Relaxed structures from a DFT study of RuCp2 adsorbed on hydroxylated β-Ga2O3(010), with 5.8 terminal OH and 5.8 bridging OH per nm²

They can include metastable forms and reference structures, such as a clean host or a free molecule. Learned potentials proposed many of the starting structures, and made any amorphous part.

A slab (C10Ga48H42O88Ru), relaxed in r2SCAN+rVV10 with the first 64 atoms held:
189
Lattice="11.595 0 0 -2.9132 11.8541 0 0 0 33" pbc="T T F"
H 0.086 2.013 5
H 5.877 2.017 5.003
H 3.481 5.823 5.08
H 9.279 5.826 5.08
H 0.776 6.104 5.14
H 6.575 6.106 5.142
H 3.143 9.469 5.338
H 8.938 9.467 5.337
O 2.661 6.245 5.365
O 8.458 6.245 5.366
O -0.102 5.953 5.536
O 5.697 5.956 5.538
O 2.764 10.25 5.752
O 8.56 10.249 5.751
O -0.211 1.915 5.909
O 5.583 1.913 5.912
H -0.789 7.461 6.334
H 5.008 7.463 6.335
H 4.661 0.448 6.402
H 10.461 0.448 6.402
H -1.98 11.414 6.382
H 3.818 11.414 6.382
H 4.384 3.201 6.571
H 10.173 3.206 6.567
Ga 0.117 4.928 7.009
Ga 5.914 4.929 7.009
Ga 2.827 6.977 6.999
Ga 8.624 6.977 7
O 1.466 0.061 7.066
O 7.263 0.061 7.067
O -1.32 7.886 7.054
O 4.476 7.888 7.054
O 1.3 11.826 7.138
O 7.098 11.827 7.137
O 1.547 3.789 7.156
O 7.344 3.789 7.156
O 4.306 3.982 7.152
O 10.102 3.982 7.155
O 1.374 8.075 7.207
O 7.172 8.075 7.207
Ga 1.709 9.922 7.244
Ga 7.506 9.922 7.244
Ga 1.116 1.959 7.26
Ga 6.912 1.959 7.261
Ga 2.921 4.041 8.534
Ga 8.717 4.042 8.535
Ga 4.236 1.048 8.644
Ga 10.034 1.049 8.644
O 2.686 2.036 8.598
O 8.483 2.036 8.598
O 0.06 5.902 8.586
O 5.857 5.903 8.587
O 2.857 5.961 8.554
O 8.654 5.961 8.554
Ga -0.029 7.827 8.558
Ga 5.768 7.827 8.558
O 0.17 9.835 8.603
O 5.967 9.835 8.604
Ga -1.381 10.825 8.586
Ga 4.416 10.825 8.587
O 2.834 9.941 8.747
O 8.632 9.941 8.747
O 0.025 1.931 8.768
O 5.823 1.93 8.769
O -1.292 7.88 10.039
O 4.506 7.877 10.042
O 1.543 3.849 10.138
O 7.338 3.852 10.133
O 4.151 3.982 10.052
O 9.946 3.982 10.051
Ga -0.035 4.839 10.072
Ga 5.762 4.846 10.08
Ga 2.897 7.002 10.07
Ga 8.697 7.002 10.073
O 1.328 8.012 10.136
O 7.128 8.01 10.141
O 4.275 0.047 10.185
O 10.073 0.047 10.187
Ga 1.327 1.874 10.223
Ga 7.127 1.875 10.213
Ga 1.543 9.99 10.207
Ga 7.348 9.99 10.214
O -1.404 11.818 10.156
O 4.394 11.818 10.15
O 8.574 2.06 11.647
Ga 2.991 4.045 11.574
Ga 8.781 4.051 11.57
O 0.046 5.898 11.576
O 5.84 5.895 11.594
O 2.817 5.963 11.59
O 8.61 5.966 11.594
Ga -0.131 7.817 11.567
Ga 5.674 7.812 11.569
O 0.085 9.808 11.641
O 5.895 9.795 11.642
Ga 4.349 1.065 11.724
Ga 10.155 1.066 11.728
O 5.962 1.932 11.741
O 2.774 2.061 11.661
O 2.704 9.935 11.735
O 8.505 9.94 11.748
Ga -1.483 10.82 11.713
Ga 4.321 10.796 11.689
O 0.175 1.924 11.751
O 4.282 3.988 13.022
O 10.077 4.006 13.015
O -1.424 7.857 13.018
O 4.384 7.876 13.015
Ga 0.072 4.889 13.098
Ga 5.865 4.882 13.124
Ga 2.797 6.991 13.114
Ga 8.593 6.957 13.142
O 1.229 7.957 13.141
O 4.274 0.032 13.245
O 10.074 0.029 13.245
Ga 7.226 1.896 13.216
O 1.628 3.901 13.192
O 7.431 3.908 13.166
O 7.038 7.947 13.179
Ga 1.429 9.956 13.214
Ga 7.24 9.957 13.235
O 4.379 11.82 13.224
Ga 1.424 1.901 13.269
O -1.429 11.832 13.267
Ga 3.189 4.017 14.549
Ga 8.99 3.995 14.543
Ga 5.49 7.847 14.539
Ga -0.314 7.853 14.532
O 8.589 2.146 14.604
O 2.826 2.161 14.638
O 2.816 5.931 14.629
O 5.854 5.941 14.644
O 0.087 5.964 14.609
O 0.043 9.697 14.586
O 5.838 9.709 14.597
O 0.051 1.949 14.677
O 5.898 1.946 14.711
O 8.638 5.891 14.676
O 2.737 9.878 14.727
O 8.538 9.91 14.75
Ga 4.251 1.03 14.805
Ga 10.026 1.024 14.803
Ga -1.401 10.806 14.81
Ga 4.38 10.797 14.762
H -0.057 2.755 15.222
H -0.359 5.468 15.338
H 5.31 5.473 15.343
H 3.316 6.394 15.35
H 9.152 6.397 15.371
H 2.192 10.297 15.434
H 6.45 1.628 15.451
H 8.001 10.319 15.469
O 10.361 4.036 15.845
H 6.761 3.728 16.008
O 4.235 4.376 16.021
O -1.377 7.537 16.02
O 4.45 7.576 16.043
O 1.537 11.837 16.277
O 4.404 11.763 16.303
O 7.272 11.851 16.284
H -1.763 8.318 16.427
H 4.051 8.37 16.407
O -1.197 11.531 16.445
H 4.632 3.676 16.554
H 0.648 11.677 16.648
H 0.945 0.183 16.723
H 3.532 11.743 16.728
H 6.396 11.68 16.662
H 10.036 3.994 16.752
C 7.23 3.882 16.969
H 8.288 1.94 17.342
H 6.557 5.952 17.497
H 3.755 2.167 17.731
C 8.028 2.929 17.687
C 7.11 5.063 17.765
C 4.258 2.445 18.646
Ru 6.24 3.372 18.844
C 8.411 3.536 18.923
H 3.574 4.544 18.998
C 7.841 4.848 18.972
H 5.38 0.578 19.153
C 4.138 3.689 19.336
C 5.105 1.589 19.412
H 9.019 3.08 19.689
H 7.948 5.553 19.781
C 4.903 3.598 20.538
C 5.502 2.3 20.584
H 5.015 4.373 21.279
H 6.142 1.925 21.367

A slab (C10Ga48H42O88Ru), relaxed in r2SCAN+rVV10 with the first 64 atoms held:
189
Lattice="11.595 0 0 -2.9132 11.8541 0 0 0 33" pbc="T T F"
H 0.086 2.013 5
H 5.877 2.017 5.003
H 3.481 5.823 5.08
H 9.279 5.826 5.08
H 0.776 6.104 5.14
H 6.575 6.106 5.142
H 3.143 9.469 5.338
H 8.938 9.467 5.337
O 2.661 6.245 5.365
O 8.458 6.245 5.366
O -0.102 5.953 5.536
O 5.697 5.956 5.538
O 2.764 10.25 5.752
O 8.56 10.249 5.751
O -0.211 1.915 5.909
O 5.583 1.913 5.912
H -0.789 7.461 6.334
H 5.008 7.463 6.335
H 4.661 0.448 6.402
H 10.461 0.448 6.402
H -1.98 11.414 6.382
H 3.818 11.414 6.382
H 4.384 3.201 6.571
H 10.173 3.206 6.567
Ga 0.117 4.928 7.009
Ga 5.914 4.929 7.009
Ga 2.827 6.977 6.999
Ga 8.624 6.977 7
O 1.466 0.061 7.066
O 7.263 0.061 7.067
O -1.32 7.886 7.054
O 4.476 7.888 7.054
O 1.3 11.826 7.138
O 7.098 11.827 7.137
O 1.547 3.789 7.156
O 7.344 3.789 7.156
O 4.306 3.982 7.152
O 10.102 3.982 7.155
O 1.374 8.075 7.207
O 7.172 8.075 7.207
Ga 1.709 9.922 7.244
Ga 7.506 9.922 7.244
Ga 1.116 1.959 7.26
Ga 6.912 1.959 7.261
Ga 2.921 4.041 8.534
Ga 8.717 4.042 8.535
Ga 4.236 1.048 8.644
Ga 10.034 1.049 8.644
O 2.686 2.036 8.598
O 8.483 2.036 8.598
O 0.06 5.902 8.586
O 5.857 5.903 8.587
O 2.857 5.961 8.554
O 8.654 5.961 8.554
Ga -0.029 7.827 8.558
Ga 5.768 7.827 8.558
O 0.17 9.835 8.603
O 5.967 9.835 8.604
Ga -1.381 10.825 8.586
Ga 4.416 10.825 8.587
O 2.834 9.941 8.747
O 8.632 9.941 8.747
O 0.025 1.931 8.768
O 5.823 1.93 8.769
O 4.15 3.979 10.048
O 9.948 3.979 10.045
O -1.293 7.882 10.039
O 4.504 7.88 10.041
O 1.541 3.847 10.134
O 7.338 3.848 10.133
Ga -0.035 4.838 10.069
Ga 5.761 4.839 10.07
Ga 2.897 7.002 10.073
Ga 8.695 7.004 10.071
O 1.33 8.015 10.14
O 7.127 8.014 10.139
O 4.276 0.049 10.189
O 10.073 0.048 10.188
Ga 1.329 1.868 10.221
Ga 7.127 1.867 10.22
Ga 1.55 9.993 10.214
Ga 7.347 9.992 10.213
O -1.402 11.813 10.158
O 4.395 11.812 10.159
Ga 2.985 4.042 11.563
Ga 8.78 4.043 11.558
O 0.05 5.905 11.568
O 5.846 5.902 11.572
O 2.815 5.96 11.592
O 8.612 5.962 11.589
Ga -0.126 7.821 11.565
Ga 5.67 7.818 11.566
O 0.091 9.801 11.65
O 5.888 9.799 11.649
Ga 4.353 1.064 11.735
Ga 10.15 1.064 11.732
O 0.173 1.92 11.745
O 5.969 1.923 11.743
O 2.776 2.059 11.66
O 8.573 2.059 11.654
O 2.706 9.94 11.749
O 8.505 9.937 11.747
Ga -1.479 10.813 11.715
Ga 4.319 10.81 11.714
O 4.287 4.011 13.004
O 10.092 4.006 12.988
O -1.412 7.848 13.021
O 4.382 7.847 13.021
Ga 0.081 4.895 13.086
Ga 5.878 4.89 13.092
Ga 2.799 6.957 13.137
Ga 8.597 6.963 13.131
O 1.636 3.911 13.171
O 7.437 3.911 13.171
O 1.244 7.943 13.166
O 7.04 7.945 13.164
Ga 1.443 9.96 13.236
Ga 7.24 9.956 13.233
O 4.267 0.034 13.258
O 10.067 0.027 13.25
Ga 1.41 1.896 13.262
Ga 7.208 1.893 13.255
O -1.438 11.826 13.268
O 4.361 11.825 13.264
Ga 3.2 3.995 14.519
Ga 9.016 3.989 14.505
Ga -0.294 7.844 14.53
Ga 5.496 7.849 14.533
O 0.024 1.972 14.649
O 5.826 1.97 14.646
O 2.781 2.163 14.634
O 8.589 2.153 14.61
O 0.098 5.942 14.616
O 5.9 5.951 14.614
O 0.042 9.692 14.587
O 5.837 9.696 14.59
O 2.85 5.893 14.677
O 8.658 5.894 14.665
O 2.74 9.891 14.747
O 8.538 9.886 14.743
Ga 4.215 1.032 14.823
Ga 10.017 1.019 14.815
Ga -1.403 10.797 14.811
Ga 4.391 10.803 14.812
H 5.783 2.742 15.242
H -0.06 2.757 15.224
H -0.373 5.444 15.33
H 5.426 5.457 15.329
H 3.384 6.394 15.361
H 9.19 6.391 15.352
H 2.205 10.312 15.463
H 8.005 10.298 15.463
O 10.314 4.039 15.863
O 4.526 4.054 15.852
O -1.342 7.524 16.034
O 4.448 7.521 16.032
O 1.523 11.849 16.286
O 7.317 11.851 16.288
H -1.748 8.31 16.413
H 4.041 8.303 16.416
O -1.245 11.525 16.447
O 4.545 11.559 16.439
H 7.394 4.949 16.477
H 0.846 0.092 16.727
H 6.622 0.098 16.722
H 0.649 11.695 16.686
H 6.443 11.697 16.687
H 4.291 4.026 16.784
H 9.937 4.033 16.759
H 7.958 2.304 16.904
C 7.204 4.373 17.372
C 7.503 2.99 17.603
H -0.944 5.981 17.993
H -0.294 3.377 18.413
C 6.551 4.888 18.534
H 6.192 5.899 18.658
C 7.039 2.659 18.912
C -1.193 5.386 18.861
C -0.861 4.01 19.079
Ru 8.555 4.226 19.074
H 7.116 1.688 19.377
C 6.453 3.827 19.486
C 9.68 5.845 20.003
H 9.29 6.841 20.144
C 10.215 3.624 20.352
H 6.014 3.899 20.47
H 10.306 2.648 20.803
C 9.566 4.76 20.924
H 9.074 4.791 21.884

A slab (C10Ga48H42O88Ru), relaxed in r2SCAN+rVV10 with the first 64 atoms held:
189
Lattice="11.595 0 0 -2.9132 11.8541 0 0 0 33" pbc="T T F"
H 0.086 2.013 5
H 5.877 2.017 5.003
H 3.481 5.823 5.08
H 9.279 5.826 5.08
H 0.776 6.104 5.14
H 6.575 6.106 5.142
H 3.143 9.469 5.338
H 8.938 9.467 5.337
O 2.661 6.245 5.365
O 8.458 6.245 5.366
O -0.102 5.953 5.536
O 5.697 5.956 5.538
O 2.764 10.25 5.752
O 8.56 10.249 5.751
O -0.211 1.915 5.909
O 5.583 1.913 5.912
H -0.789 7.461 6.334
H 5.008 7.463 6.335
H 4.661 0.448 6.402
H 10.461 0.448 6.402
H -1.98 11.414 6.382
H 3.818 11.414 6.382
H 4.384 3.201 6.571
H 10.173 3.206 6.567
Ga 0.117 4.928 7.009
Ga 5.914 4.929 7.009
Ga 2.827 6.977 6.999
Ga 8.624 6.977 7
O 1.466 0.061 7.066
O 7.263 0.061 7.067
O -1.32 7.886 7.054
O 4.476 7.888 7.054
O 1.3 11.826 7.138
O 7.098 11.827 7.137
O 1.547 3.789 7.156
O 7.344 3.789 7.156
O 4.306 3.982 7.152
O 10.102 3.982 7.155
O 1.374 8.075 7.207
O 7.172 8.075 7.207
Ga 1.709 9.922 7.244
Ga 7.506 9.922 7.244
Ga 1.116 1.959 7.26
Ga 6.912 1.959 7.261
Ga 2.921 4.041 8.534
Ga 8.717 4.042 8.535
Ga 4.236 1.048 8.644
Ga 10.034 1.049 8.644
O 2.686 2.036 8.598
O 8.483 2.036 8.598
O 0.06 5.902 8.586
O 5.857 5.903 8.587
O 2.857 5.961 8.554
O 8.654 5.961 8.554
Ga -0.029 7.827 8.558
Ga 5.768 7.827 8.558
O 0.17 9.835 8.603
O 5.967 9.835 8.604
Ga -1.381 10.825 8.586
Ga 4.416 10.825 8.587
O 2.834 9.941 8.747
O 8.632 9.941 8.747
O 0.025 1.931 8.768
O 5.823 1.93 8.769
O 4.151 3.979 10.044
O 9.947 3.98 10.049
O -1.293 7.879 10.041
O 4.504 7.882 10.04
O 1.541 3.848 10.132
O 7.339 3.847 10.135
Ga -0.036 4.839 10.07
Ga 5.763 4.838 10.069
Ga 2.897 7.004 10.071
Ga 8.694 7.002 10.074
O 1.33 8.015 10.139
O 7.128 8.014 10.14
O 4.276 0.048 10.189
O 10.073 0.048 10.188
Ga 1.33 1.868 10.218
Ga 7.127 1.868 10.223
Ga 1.55 9.992 10.213
Ga 7.347 9.992 10.213
O -1.402 11.812 10.157
O 4.396 11.813 10.159
Ga 2.983 4.043 11.556
Ga 8.783 4.042 11.564
O 0.049 5.902 11.572
O 5.848 5.904 11.568
O 2.815 5.962 11.59
O 8.612 5.96 11.594
Ga -0.127 7.818 11.566
Ga 5.671 7.82 11.565
O 0.09 9.799 11.649
Ga 4.352 1.065 11.733
Ga 10.15 1.063 11.733
O 0.171 1.923 11.739
O 5.971 1.919 11.747
O 2.775 2.059 11.652
O 8.574 2.06 11.661
O 5.888 9.8 11.651
O 2.708 9.939 11.748
O 8.504 9.938 11.747
Ga -1.479 10.81 11.712
Ga 4.32 10.814 11.717
O 4.294 4.005 12.986
O 10.088 4.012 13.005
O -1.414 7.844 13.023
O 4.386 7.847 13.022
Ga 0.082 4.895 13.093
Ga 5.879 4.893 13.086
Ga 2.8 6.963 13.133
Ga 8.598 6.955 13.141
Ga 1.408 1.893 13.249
O 1.639 3.912 13.169
O 7.435 3.909 13.173
O 1.244 7.947 13.163
O 7.043 7.941 13.167
Ga 1.442 9.956 13.232
Ga 7.241 9.956 13.233
O 4.269 0.027 13.253
O 10.062 0.03 13.255
Ga 7.207 1.897 13.265
O -1.438 11.824 13.262
O 4.36 11.827 13.271
Ga 3.213 3.991 14.501
Ga 9.006 3.994 14.522
Ga -0.299 7.848 14.534
Ga 5.503 7.844 14.532
O 0.024 1.972 14.637
O 2.791 2.152 14.602
O 8.581 2.163 14.638
O 5.898 5.942 14.614
O 0.114 5.953 14.617
O 0.042 9.696 14.591
O 5.841 9.692 14.588
O 5.822 1.972 14.655
O 2.863 5.895 14.668
O 8.653 5.888 14.682
O 2.74 9.888 14.743
O 8.539 9.887 14.742
Ga 4.218 1.02 14.816
Ga 10.013 1.027 14.819
Ga -1.406 10.801 14.809
Ga 4.394 10.796 14.813
H -0.046 2.759 15.214
H 5.721 2.769 15.213
H -0.343 5.458 15.341
H 5.431 5.452 15.335
H 3.402 6.393 15.351
H 9.187 6.392 15.365
H 2.205 10.291 15.466
H 8.003 10.302 15.459
O 10.345 4.05 15.849
O 4.512 4.035 15.856
O -1.351 7.522 16.029
O 4.458 7.516 16.033
O 4.426 0.009 16.299
O 7.323 11.85 16.286
H -1.752 8.305 16.418
H 4.071 8.298 16.436
O -1.276 11.559 16.437
O 4.554 11.523 16.45
H 0.782 0.066 16.71
H 6.645 0.091 16.73
H 1.861 2.322 16.668
H 0.639 11.723 16.704
H 6.449 11.699 16.688
H 4.137 3.965 16.75
H 10.117 3.971 16.779
H 1.79 5.055 16.759
C 1.542 2.937 17.498
C 1.52 4.369 17.55
H 5.322 2.404 18.038
H 5.272 5.11 18.301
C 1.054 2.447 18.747
C 1.022 4.759 18.83
C 4.94 2.962 18.881
H 0.951 1.407 19.017
C 4.91 4.388 19.018
Ru 2.862 3.614 19.1
H 0.88 5.773 19.171
C 0.735 3.57 19.57
C 4.385 2.394 20.067
H 4.27 1.341 20.268
C 4.336 4.696 20.289
H 0.347 3.53 20.576
H 4.18 5.685 20.688
C 4.015 3.465 20.938
H 3.568 3.362 21.914
